Relaxed crystal structures

CaSi7N10 (Pc), relaxed in r2SCAN+rVV10:
{"group": "Pc", "cell": {"a": 6.797, "b": 6.744, "c": 9.589, "beta": 105.66}, "sites": [["Ca", "2a", -0.0047, 0.01, -0.0072], ["Si", "2a", 0.0593, 0.3738, 0.3109], ["Si", "2a", 0.2456, 0.3683, 0.6295], ["Si", "2a", 0.3706, 0.024, 0.2949], ["Si", "2a", 0.4251, 0.3706, 0.9336], ["Si", "2a", 0.5578, 0.0252, 0.6053], ["Si", "2a", 0.6133, 0.379, 0.2379], ["Si", "2a", 0.7997, 0.3963, 0.5469], ["N", "2a", 0.0239, 0.3766, 0.4888], ["N", "2a", 0.1567, 0.1504, 0.2882], ["N", "2a", 0.2068, 0.42, 0.7971], ["N", "2a", 0.341, 0.1333, 0.6445], ["N", "2a", 0.4121, 0.4608, 0.098], ["N", "2a", 0.4578, 0.1181, 0.9502], ["N", "2a", 0.589, 0.1293, 0.2567], ["N", "2a", 0.6227, 0.4981, 0.3968], ["N", "2a", 0.7543, 0.1639, 0.594], ["N", "2a", 0.8308, 0.4221, 0.1823]]}
